Relaxed point defects in BiYTe3 (R3m)

Each is one defect in a periodic cell, named by the atoms that it adds and removes. Nearby atoms may have rearranged, and its site needn't be the most stable one. Unless it was free, the lattice is the bulk crystal's, which may come from another functional.

Te in place of one Y atom (Bi10Te31Y9, charge -3), relaxed in r2SCAN+rVV10:
50
Lattice="10.9185 -3.7823 0 -4.3674 2.5215 -10.4452 0 15.1291 0" pbc="T T T"
Bi 6.561 -1.189 -10.404
Bi 4.345 2.502 -10.44
Bi 0.012 2.57 -10.381
Bi -2.18 6.295 -10.375
Bi 0 10.126 -10.413
Bi 4.373 10.085 -10.419
Bi 2.196 13.937 -10.423
Bi -2.144 14.039 -10.435
Te 4.318 5.018 -8.755
Te 6.474 8.632 -8.832
Te 2.16 8.833 -8.769
Te 2.186 1.292 -8.683
Te 6.533 1.288 -8.662
Te 0.011 5.088 -8.68
Te -2.212 8.835 -8.722
Te -0.024 12.635 -8.735
Te 4.357 12.627 -8.726
Te -2.081 16.426 -8.635
Te 6.541 10.668 -6.415
Te 4.258 0.149 -5.77
Te -2.06 3.922 -5.782
Te 6.571 3.839 -5.688
Te 2.206 3.873 -5.673
Te 4.358 7.578 -5.652
Te 0.036 7.667 -5.661
Te 2.221 11.439 -5.682
Te -0.042 15.167 -5.668
Te -2.13 11.363 -5.642
Te 6.524 12.571 -4.452
Y 4.381 2.513 -4.086
Y 8.744 2.508 -4.095
Y -0.041 2.588 -4.121
Y 6.561 6.344 -4.061
Y 4.508 10.26 -4.133
Y 8.568 10.254 -4.118
Y 2.228 13.975 -4.094
Y 2.185 6.379 -4.034
Y 0.059 10.172 -4.016
Te 6.566 1.249 -2.166
Te 2.18 1.325 -2.158
Te 0.006 5.024 -2.188
Te 4.367 5.079 -2.154
Te 8.759 5.085 -2.17
Te 2.228 8.894 -2.167
Te 6.536 8.86 -2.151
Te -0.039 12.712 -2.18
Te 8.932 -2.556 -1.955
Te 4.205 12.638 -1.957
Bi 6.535 3.674 -0.101
Bi 10.887 3.683 -0.044

Te in place of one Y atom (Bi10Te31Y9, charge -5), relaxed in r2SCAN+rVV10:
50
Lattice="10.9185 -3.7823 0 -4.3674 2.5215 -10.4452 0 15.1291 0" pbc="T T T"
Bi -4.346 2.667 -10.423
Bi 3.966 2.859 -10.353
Bi 4.332 10.042 -10.421
Bi 0.068 10.079 -10.43
Bi 2.227 13.982 -10.408
Bi -2.156 14.064 -10.437
Bi 0.104 2.612 -10.327
Bi -2.178 6.281 -10.339
Te 6.472 8.674 -8.817
Te 2.17 8.826 -8.816
Te -0.02 12.624 -8.773
Te 4.377 12.623 -8.767
Te 6.546 1.282 -8.713
Te -2.157 8.85 -8.731
Te -2.084 16.427 -8.664
Te -0.041 5.061 -8.566
Te 2.166 1.245 -8.545
Te 4.549 5.147 -8.5
Te 6.532 10.7 -6.366
Te 4.132 0.145 -5.888
Te -1.955 3.915 -5.871
Te 2.205 3.896 -5.691
Te 6.61 3.871 -5.698
Te 0.059 7.675 -5.664
Te 2.205 11.444 -5.673
Te 4.357 7.634 -5.588
Te -2.156 11.402 -5.609
Te -0.066 15.195 -5.646
Te 6.525 12.67 -4.458
Y 4.403 2.506 -4.143
Y 8.748 2.485 -4.12
Y -0.016 2.609 -4.076
Y 4.498 10.33 -4.095
Y 8.555 10.322 -4.075
Y 2.19 13.972 -4.086
Y 6.553 6.337 -4.015
Y 2.193 6.375 -3.99
Y 0.027 10.16 -4
Te 6.502 0.894 -2.744
Te 2.208 1.347 -2.177
Te -0.028 5.045 -2.159
Te 8.754 5.035 -2.173
Te 4.371 5.052 -2.19
Te 2.232 8.924 -2.185
Te -0.043 12.714 -2.208
Te 6.542 8.899 -2.146
Te 8.932 -2.503 -1.934
Te 4.181 12.666 -1.944
Bi 6.637 2.935 -0.079
Bi 0.001 7.5 -0.007

Te in place of one Y atom (Bi10Te31Y9, charge -2, atomic moments summing to 0.6 μB), relaxed in r2SCAN+rVV10:
50
Lattice="10.9185 -3.7823 0 -4.3674 2.5215 -10.4452 0 15.1291 0" pbc="T T T"
Bi 0 2.589 -10.394
Bi -2.166 6.305 -10.378
Bi -0.012 10.128 -10.417
Bi 4.347 10.058 -10.398
Bi 2.18 13.928 -10.435
Bi -2.177 14 -10.359
Te 4.333 4.996 -8.766
Te 6.425 8.638 -8.761
Te 2.142 8.816 -8.771
Te 2.186 1.29 -8.721
Te 6.542 1.271 -8.698
Te 0.03 5.087 -8.678
Te -2.212 8.836 -8.723
Te -0.019 12.627 -8.718
Te 4.351 12.619 -8.74
Te -2.138 16.47 -8.656
Te 6.634 10.753 -6.275
Te -2.02 3.929 -5.8
Te 4.351 0.05 -5.715
Te 2.271 3.818 -5.676
Te 6.583 3.832 -5.695
Te 0.052 7.654 -5.678
Te -2.141 11.365 -5.67
Te 2.2 11.424 -5.704
Te 0.009 15.163 -5.678
Te 4.355 7.619 -5.645
Te 6.265 12.862 -4.559
Y 8.764 2.512 -4.098
Y -0.016 2.594 -4.127
Y 6.551 6.346 -4.071
Y 8.7 10.174 -4.079
Y 4.47 10.297 -4.111
Y 4.429 2.524 -4.042
Y 2.196 6.364 -4.049
Y 0.047 10.146 -4.031
Y 2.204 13.915 -4.047
Te 6.588 1.225 -2.172
Te 2.196 1.317 -2.16
Te 0.022 5.029 -2.175
Te 4.38 5.08 -2.151
Te 8.757 5.092 -2.181
Te 2.219 8.885 -2.171
Te 6.544 8.892 -2.178
Te -0.027 12.67 -2.166
Te 8.853 -2.552 -2.063
Te 4.155 12.603 -1.892
Bi 6.547 3.672 -0.099
Bi 10.893 -3.721 -0.009
Bi 8.728 -0.021 -0.019
Bi 10.888 3.716 -0.032

Y in place of one Te atom (Bi10Te29Y11, charge +1, atomic moments summing to 1.4 μB), relaxed in r2SCAN+rVV10:
50
Lattice="10.9185 -3.7823 0 -4.3674 2.5215 -10.4452 0 15.1291 0" pbc="T T T"
Bi 0.201 2.407 -10.219
Bi 4.204 2.425 -10.248
Bi 2.172 14.051 -10.201
Te 6.539 1.256 -8.781
Te -0.039 5.032 -8.787
Te 4.357 5.023 -8.787
Te -2.193 8.813 -8.806
Te 2.163 8.802 -8.775
Te 6.519 8.789 -8.809
Te -0.023 12.591 -8.763
Te 4.363 12.585 -8.777
Te -2.206 16.364 -8.775
Y 2.221 1.268 -7.494
Te 4.356 0.025 -5.79
Te 2.192 3.749 -5.821
Te -2.17 3.782 -5.76
Te -0.01 7.582 -5.782
Te 4.355 7.58 -5.779
Te -2.176 11.375 -5.786
Te 6.563 11.374 -5.781
Te 0.062 15.149 -5.817
Te 6.539 3.785 -5.745
Te 2.201 11.388 -5.739
Y 6.622 -1.288 -4.094
Y 8.735 2.522 -4.119
Y 6.545 6.341 -4.139
Y 2.159 6.372 -4.126
Y -0.012 10.095 -4.144
Y 4.387 10.093 -4.123
Y 8.68 10.067 -4.117
Y -0.037 2.547 -4.03
Y 4.419 2.553 -4.022
Y 2.202 13.821 -4.013
Te 0.023 5.048 -2.256
Te 8.735 -2.552 -2.218
Te 6.538 1.226 -2.211
Te 2.175 1.274 -2.228
Te 4.351 5.071 -2.234
Te 8.721 5.05 -2.219
Te 2.18 8.832 -2.228
Te 6.562 8.836 -2.224
Te -0.021 12.62 -2.224
Te 4.407 12.628 -2.209
Bi 2.167 3.787 -0.081
Bi 0.011 7.565 -0.067
Bi 0.01 0.014 -0.032
Bi 6.545 3.757 -0.025
Bi 4.37 7.573 -0.027
Bi 8.693 7.555 -0.049
Bi 2.191 11.36 -0.028

Y in place of one Te atom (Bi10Te29Y11, charge +3), loosely relaxed in r2SCAN+rVV10:
50
Lattice="10.9185 -3.7823 0 -4.3674 2.5215 -10.4452 0 15.1291 0" pbc="T T T"
Bi 4.19 2.457 -10.375
Bi 2.176 6.286 -10.435
Bi -0.044 10.02 -10.407
Te 6.47 1.271 -8.796
Te -0.034 4.982 -8.785
Te 4.346 4.978 -8.793
Te 6.546 8.789 -8.762
Te -0.004 12.591 -8.808
Te 4.313 12.57 -8.811
Te -2.157 16.407 -8.8
Te -2.22 8.803 -8.736
Te 2.168 8.775 -8.735
Y 2.253 1.39 -7.387
Te 4.338 0.053 -5.787
Te 0.017 7.584 -5.763
Te 4.37 7.569 -5.754
Te -2.195 11.395 -5.765
Te 2.163 11.388 -5.776
Te 6.564 11.383 -5.809
Te 0.094 15.199 -5.835
Te -2.145 3.789 -5.742
Te 2.212 3.793 -5.738
Te 6.554 3.779 -5.741
Y 4.356 10.124 -4.175
Y 6.617 -1.288 -4.126
Y 8.768 2.535 -4.12
Y 6.55 6.295 -4.141
Y 2.181 6.423 -4.065
Y -0.018 10.106 -4.128
Y 8.704 10.101 -4.145
Y -0.036 2.566 -4.006
Y 4.451 2.566 -3.98
Y 2.182 13.795 -4.032
Te 4.385 12.621 -2.252
Te 8.75 -2.531 -2.231
Te 2.245 1.24 -2.158
Te 6.569 1.221 -2.218
Te 0.022 5.031 -2.191
Te 4.366 5.09 -2.205
Te 8.715 5.051 -2.197
Te 2.181 8.861 -2.193
Te 6.558 8.899 -2.186
Te -0.038 12.64 -2.22
Bi 6.529 11.169 -0.118
Bi 4.476 -0.024 -0.004
Bi 2.145 3.797 -0.016
Bi 8.733 7.472 -0.007
Bi 0.023 7.576 -0.029
Bi 10.905 11.344 -0.002
Bi 2.176 11.379 -0.025

Y in place of one Te atom (Bi10Te29Y11, charge +5), loosely relaxed in r2SCAN+rVV10:
50
Lattice="10.9185 -3.7823 0 -4.3674 2.5215 -10.4452 0 15.1291 0" pbc="T T T"
Bi -2.155 6.384 -10.367
Bi 4.374 9.945 -10.401
Bi -0.034 9.987 -10.351
Bi -4.281 10.196 -10.408
Bi 6.453 13.822 -10.422
Te 6.489 1.285 -8.81
Te -0.029 5.009 -8.766
Te 4.373 4.983 -8.826
Te 4.293 12.522 -8.753
Te -0.011 12.562 -8.77
Te -2.204 16.417 -8.789
Te 2.175 8.739 -8.702
Te -2.209 8.825 -8.652
Te 6.569 8.823 -8.696
Y 2.236 1.304 -7.178
Te -2.199 3.798 -5.762
Te 6.533 3.776 -5.782
Te 0.023 7.549 -5.762
Te 4.432 7.6 -5.781
Te -2.177 11.389 -5.767
Te 2.158 11.378 -5.776
Te 6.571 11.373 -5.784
Te 0.05 15.16 -5.769
Te 4.365 0.019 -5.724
Te 2.197 3.789 -5.709
Y 6.583 6.258 -4.162
Y 4.349 10.135 -4.164
Y 6.616 -1.314 -4.084
Y 8.726 2.556 -4.142
Y 2.268 6.474 -4.131
Y -0.01 10.081 -4.125
Y 8.675 10.056 -4.099
Y -0.149 2.588 -4.041
Y 4.488 2.584 -3.96
Y 2.176 13.727 -3.978
Te 8.76 -2.561 -2.21
Te 6.57 1.224 -2.211
Te 2.196 1.264 -2.158
Te 8.718 5.037 -2.185
Te 0.053 5.075 -2.209
Te 4.342 5.101 -2.199
Te 2.176 8.842 -2.179
Te 6.512 8.836 -2.163
Te -0.055 12.608 -2.187
Te 4.39 12.595 -2.199
Bi 9.009 0.167 -0.253
Bi 4.109 0.161 -0.192
Bi 6.521 10.991 -0.137
Bi 6.575 3.775 -0.019
Bi 2.186 11.378 -0.013

Y in place of one Te atom (Bi10Te29Y11, charge -1), relaxed in r2SCAN+rVV10:
50
Lattice="10.9185 -3.7823 0 -4.3674 2.5215 -10.4452 0 15.1291 0" pbc="T T T"
Bi -1.728 6.19 -10.419
Bi -2.169 13.806 -10.432
Bi 2.088 6.15 -10.277
Te -1.944 16.507 -9.109
Te 6.673 1.266 -9.041
Te 4.455 12.576 -9.026
Te 2.146 1.353 -8.873
Te 4.446 4.981 -8.771
Te 6.551 8.732 -8.798
Te -2.083 8.819 -8.825
Te 2.252 8.875 -8.787
Te 0.056 12.646 -8.78
Bi 0.118 4.738 -8.644
Y 6.702 -1.314 -7.379
Te 2.304 3.803 -5.779
Te 6.677 3.829 -5.818
Te 0.081 7.522 -5.821
Te 4.439 7.6 -5.756
Te -2.092 11.396 -5.818
Te 2.304 11.382 -5.8
Te 0.097 15.156 -5.783
Te 4.516 0.007 -5.7
Te -2.131 3.762 -5.666
Te 6.633 11.388 -5.647
Y 6.654 6.35 -4.155
Y 0.087 10.052 -4.234
Y 0.184 2.513 -4.097
Y 4.532 2.623 -4.137
Y 8.819 2.589 -4.083
Y 2.241 6.313 -4.122
Y 4.376 10.084 -4.07
Y 8.881 10.063 -4.124
Y 2.244 13.85 -4.123
Y 6.582 -1.222 -3.776
Te 2.359 1.278 -2.34
Te 0.069 5.052 -2.274
Te 8.858 5.103 -2.29
Te 6.658 8.855 -2.259
Te 0.102 12.542 -2.279
Te 8.844 -2.539 -2.237
Te 6.641 1.364 -2.231
Te 4.48 5.084 -2.246
Te 2.222 8.835 -2.228
Te 4.363 12.582 -2.18
Bi 0.267 0.004 -0.396
Bi 8.623 0.021 -0.059
Bi 8.773 7.423 -0.107
Bi 0.07 7.452 -0.068
Bi 4.472 7.593 -0.016
Bi 6.537 11.558 -0.022

Y in place of one Te atom (Bi10Te29Y11, charge -3), loosely relaxed in r2SCAN+rVV10:
50
Lattice="10.9185 -3.7823 0 -4.3674 2.5215 -10.4452 0 15.1291 0" pbc="T T T"
Bi -1.762 6.147 -10.436
Bi 2.064 6.107 -10.367
Bi -2.128 13.941 -10.378
Te -1.787 16.527 -8.99
Te 2.25 1.299 -8.882
Te 6.717 1.408 -8.916
Te -2.095 8.866 -8.868
Te 4.425 5.005 -8.825
Te 6.544 8.74 -8.826
Te 2.226 8.772 -8.845
Te 0.072 12.659 -8.802
Bi 0.061 4.73 -8.674
Te 4.065 12.303 -8.693
Y 6.562 -1.38 -7.496
Te 6.682 3.838 -5.865
Te 2.31 3.876 -5.829
Te 0.094 7.595 -5.81
Te 4.442 7.621 -5.76
Te -2.081 11.402 -5.792
Te 0.107 15.12 -5.791
Te 4.506 -0.025 -5.7
Te -2.152 3.736 -5.749
Te 6.654 11.322 -5.681
Te 2.248 11.379 -5.695
Y 0.197 2.515 -4.17
Y 4.515 2.615 -4.188
Y 8.812 2.559 -4.151
Y 6.648 6.343 -4.178
Y 2.238 6.351 -4.126
Y 0.049 10.081 -4.132
Y 4.386 10.115 -4.061
Y 8.905 10.082 -4.086
Y 2.271 13.876 -4.054
Y 6.63 -1.276 -3.899
Te 2.381 1.336 -2.478
Te 6.655 1.324 -2.286
Te 0.06 5.053 -2.333
Te 4.483 5.083 -2.28
Te 8.802 5.058 -2.304
Te 6.655 8.839 -2.28
Te 8.897 -2.534 -2.226
Te 2.24 8.852 -2.216
Te 0.098 12.603 -2.212
Te 4.415 12.59 -2.184
Bi 8.698 0.005 -0.085
Bi 0.326 0.075 -0.079
Bi 0.06 7.498 -0.103
Bi 8.769 7.489 -0.088
Bi 4.46 7.603 -0.027
Bi 6.651 11.475 -0.01

Y in place of one Te atom (Bi10Te29Y11, charge +2, atomic moments summing to 0.7 μB), relaxed in r2SCAN+rVV10:
50
Lattice="10.9185 -3.7823 0 -4.3674 2.5215 -10.4452 0 15.1291 0" pbc="T T T"
Bi 2.178 6.234 -10.443
Bi -0.04 10.005 -10.423
Bi 4.205 2.377 -10.258
Bi 0.197 2.354 -10.233
Te 6.544 1.24 -8.772
Te -0.015 4.967 -8.766
Te 4.352 4.966 -8.772
Te -2.207 8.772 -8.762
Te 6.539 8.769 -8.77
Te 0 12.589 -8.826
Te 4.324 12.569 -8.836
Te -2.222 16.369 -8.768
Te 2.166 8.762 -8.745
Y 2.225 1.463 -7.432
Te 0.072 15.214 -5.863
Te 4.335 0.076 -5.82
Te -2.158 3.811 -5.755
Te -0.002 7.596 -5.754
Te -2.192 11.415 -5.772
Te 2.162 11.41 -5.767
Te 6.54 11.403 -5.797
Te 2.218 3.837 -5.731
Te 6.552 3.776 -5.73
Te 4.372 7.596 -5.746
Y 6.552 6.297 -4.156
Y 4.345 10.146 -4.153
Y 8.705 10.134 -4.16
Y 6.606 -1.25 -4.125
Y 8.758 2.521 -4.09
Y 2.171 6.442 -4.062
Y -0.021 10.119 -4.132
Y 2.178 13.849 -4.057
Y 4.434 2.549 -3.977
Y -0.029 2.576 -4.018
Te 8.736 -2.511 -2.247
Te 6.554 1.217 -2.192
Te 2.176 1.275 -2.224
Te 0.042 5.052 -2.214
Te 4.384 5.093 -2.215
Te 8.718 5.065 -2.202
Te 2.184 8.879 -2.192
Te 6.571 8.901 -2.201
Te -0.037 12.657 -2.238
Te 4.372 12.653 -2.244
Bi 2.165 3.731 -0.055
Bi 6.541 11.154 -0.148
Bi 0.016 -0.002 -0.036
Bi 0.015 7.533 -0.042
Bi 8.733 7.459 -0.008
Bi 2.169 11.373 -0.029

Y in place of one Te atom (Bi10Te29Y11, charge -2, atomic moments summing to 0.7 μB), loosely relaxed in r2SCAN+rVV10:
50
Lattice="10.9185 -3.7823 0 -4.3674 2.5215 -10.4452 0 15.1291 0" pbc="T T T"
Bi -1.742 6.172 -10.417
Bi -2.15 13.883 -10.404
Bi 2.08 6.124 -10.309
Te -1.817 16.524 -9.062
Te 6.69 1.372 -8.969
Te 2.18 1.334 -8.883
Te 4.291 12.473 -8.917
Te 4.437 4.988 -8.787
Te 6.542 8.747 -8.816
Te -2.088 8.843 -8.842
Te 2.242 8.834 -8.817
Te 0.063 12.656 -8.788
Bi 0.09 4.751 -8.633
Y 6.667 -1.325 -7.444
Te 2.308 3.823 -5.779
Te 6.671 3.81 -5.818
Te 0.094 7.549 -5.798
Te 4.438 7.592 -5.765
Te -2.092 11.396 -5.812
Te 2.284 11.388 -5.786
Te 0.095 15.146 -5.787
Te 4.511 -0.002 -5.711
Te -2.122 3.759 -5.705
Te 6.644 11.355 -5.691
Y 6.65 6.338 -4.169
Y 0.077 10.074 -4.198
Y 0.184 2.507 -4.111
Y 4.513 2.599 -4.13
Y 8.817 2.569 -4.099
Y 2.246 6.325 -4.11
Y 4.38 10.095 -4.096
Y 8.885 10.071 -4.113
Y 2.253 13.861 -4.107
Y 6.609 -1.253 -3.863
Te 2.346 1.277 -2.365
Te 0.067 5.05 -2.285
Te 4.487 5.078 -2.251
Te 8.837 5.086 -2.299
Te 6.647 8.846 -2.279
Te 0.103 12.571 -2.26
Te 8.858 -2.545 -2.225
Te 6.644 1.329 -2.246
Te 2.231 8.85 -2.232
Te 4.387 12.577 -2.205
Bi 0.274 0.021 -0.191
Bi 8.653 0.016 -0.072
Bi 8.764 7.444 -0.12
Bi 0.068 7.476 -0.078
Bi 4.466 7.605 -0.022
Bi 6.562 11.535 -0.039

One interstitial Bi atom (Bi20Te57Y19, charge +3), relaxed in r2SCAN+rVV10:
96
Lattice="-4.3674 10.086 -10.4452 -15.2858 3.7823 0 -4.3674 12.6075 10.4452" pbc="T T T"
Bi -19.616 13.882 -10.362
Te -17.449 12.593 -8.696
Te -13.108 12.602 -8.717
Te -8.748 12.619 -8.68
Te -8.74 7.551 -5.778
Te -4.349 7.561 -5.785
Te -15.26 11.365 -5.777
Te -10.926 11.37 -5.771
Te -6.546 11.361 -5.781
Te -17.447 15.147 -5.803
Te -13.106 15.186 -5.754
Te -8.737 15.184 -5.768
Te -19.636 18.942 -5.799
Y -6.537 6.294 -4.17
Y -8.736 10.087 -4.162
Y -4.339 10.096 -4.17
Y -10.924 13.909 -4.154
Y -6.532 13.895 -4.172
Y -17.456 17.671 -4.179
Y -10.917 6.306 -4.112
Y -17.439 10.125 -4.131
Y -13.087 10.096 -4.124
Y -15.291 13.882 -4.142
Y -13.183 17.657 -4.054
Y -8.608 17.638 -4.045
Te -6.552 8.801 -2.261
Te -8.761 12.628 -2.257
Te -19.642 16.41 -2.263
Te -8.73 5.031 -2.214
Te -4.37 5.08 -2.194
Te -10.923 8.826 -2.216
Te -15.299 8.876 -2.167
Te -17.481 12.625 -2.217
Te -13.122 12.624 -2.209
Te -15.32 16.401 -2.204
Te -10.93 16.413 -2.213
Te -6.507 16.373 -2.195
Te -17.484 20.148 -2.197
Te -13.15 20.147 -2.113
Te -8.68 20.135 -2.112
Bi -6.562 11.343 -0.366
Bi -8.728 7.43 -0.096
Bi -4.364 7.442 -0.065
Bi -11.025 11.414 -0.098
Bi -17.369 15.197 -0.066
Bi -8.84 15.216 -0.087
Bi -6.537 3.741 0.025
Bi -10.915 3.768 0.02
Bi -13.088 7.587 0.006
Bi -15.311 11.372 0.022
Bi -13.116 15.17 0.028
Bi -19.528 18.967 -0.043
Bi -17.425 22.704 0.05
Bi -2.153 3.797 0.09
Bi -15.255 18.935 0.098
Bi -10.903 18.932 0.092
Bi -21.789 22.68 0.065
Bi -13.086 22.714 0.095
Te -8.79 10.055 1.468
Te -4.331 10.064 1.469
Te -6.567 13.926 1.467
Te -10.92 6.29 1.685
Te -6.569 6.273 1.68
Te -17.498 10.104 1.737
Te -13.117 10.111 1.686
Te -15.306 13.893 1.712
Te -10.946 13.879 1.667
Te -17.467 17.641 1.726
Te -8.738 17.63 1.733
Te -19.616 21.415 1.738
Te -15.262 6.316 1.752
Te -13.11 17.642 1.774
Te -15.286 21.437 1.78
Te -10.918 21.434 1.77
Bi -6.552 11.357 3.259
Te -10.888 8.865 4.675
Te -17.452 12.633 4.691
Te -13.046 12.599 4.687
Te -15.279 16.376 4.715
Te -10.881 16.356 4.688
Te -6.533 16.399 4.698
Te -17.485 20.161 4.702
Te -6.531 8.816 4.846
Te -8.75 12.635 4.845
Te -19.633 16.401 4.869
Y -15.253 11.359 6.309
Y -13.062 15.114 6.332
Y -10.965 11.302 6.414
Y -17.364 15.079 6.425
Y -8.685 15.23 6.405
Y -19.655 19.03 6.423
Y -6.531 11.359 6.724
Te -10.897 13.863 8.248
Te -15.243 13.836 8.275
Te -6.556 13.937 8.338
Te -17.487 17.642 8.253

Bi in place of one Te atom (Bi20Te56Y19, charge -1), relaxed in r2SCAN+rVV10:
95
Lattice="-4.3674 10.086 -10.4452 -15.2858 3.7823 0 -4.3674 12.6075 10.4452" pbc="T T T"
Bi -19.651 13.882 -10.402
Te -17.486 12.602 -8.706
Te -13.108 12.611 -8.714
Te -8.745 12.613 -8.713
Te -8.719 7.573 -5.699
Te -4.356 7.576 -5.705
Te -10.914 11.349 -5.719
Te -15.285 11.359 -5.698
Te -6.538 11.354 -5.709
Te -17.472 15.131 -5.705
Te -13.104 15.131 -5.723
Te -8.72 15.147 -5.719
Te -19.638 18.91 -5.69
Y -10.902 6.319 -4.074
Y -6.523 6.309 -4.062
Y -17.465 10.096 -4.057
Y -13.089 10.105 -4.074
Y -8.716 10.109 -4.063
Y -15.278 13.888 -4.061
Y -10.905 13.878 -4.086
Y -6.544 13.869 -4.06
Y -17.446 17.645 -4.055
Y -13.104 17.646 -4.076
Y -8.721 17.652 -4.06
Y -4.353 10.096 -4.049
Te -8.745 5.035 -2.163
Te -4.374 4.994 -2.188
Te -15.287 8.825 -2.156
Te -10.927 8.825 -2.164
Te -6.562 8.821 -2.156
Te -13.116 12.61 -2.162
Te -8.778 12.631 -2.19
Te -15.256 16.406 -2.177
Te -10.924 16.397 -2.166
Te -6.555 16.389 -2.156
Te -17.47 20.171 -2.151
Te -13.102 20.173 -2.161
Te -8.74 20.171 -2.157
Te -17.474 12.604 -2.145
Te -19.659 16.394 -2.147
Bi -10.909 3.79 0.047
Bi -6.528 3.812 0.029
Bi -2.191 3.818 0.032
Bi -13.093 7.577 0.044
Bi -8.709 7.579 0.048
Bi -10.884 11.349 0.027
Bi -13.121 15.122 0.029
Bi -8.721 15.097 0.032
Bi -15.297 18.882 0.035
Bi -10.916 18.901 0.038
Bi -21.832 22.691 0.046
Bi -17.461 22.7 0.043
Bi -13.102 22.699 0.036
Bi -15.285 11.357 0.052
Bi -19.648 18.893 0.053
Bi -4.364 7.685 0.17
Bi -6.443 11.285 0.171
Bi -17.561 15.071 0.174
Te -15.303 6.309 1.732
Te -10.929 6.3 1.737
Te -13.098 10.082 1.733
Te -10.933 13.853 1.724
Te -13.12 17.636 1.736
Te -8.748 17.632 1.73
Te -19.666 21.429 1.739
Te -15.3 21.42 1.728
Te -10.935 21.428 1.732
Te -6.571 6.293 1.755
Te -17.472 10.08 1.755
Te -8.752 10.072 1.751
Te -15.287 13.851 1.759
Te -6.561 13.867 1.754
Te -17.489 17.651 1.762
Bi -4.376 10.076 2.095
Te -10.918 8.832 4.731
Te -6.531 8.831 4.737
Te -17.449 12.611 4.745
Te -13.091 12.606 4.739
Te -8.72 12.597 4.724
Te -19.634 16.401 4.744
Te -15.279 16.395 4.738
Te -10.918 16.394 4.723
Te -6.529 16.401 4.729
Te -17.46 20.187 4.736
Y -15.258 11.344 6.384
Y -10.899 11.348 6.37
Y -6.541 11.357 6.381
Y -17.447 15.139 6.39
Y -13.083 15.134 6.37
Y -8.719 15.141 6.357
Y -19.637 18.934 6.378
Te -15.29 13.866 8.287
Te -10.925 13.856 8.277
Te -6.553 13.863 8.279
Te -17.476 17.651 8.283
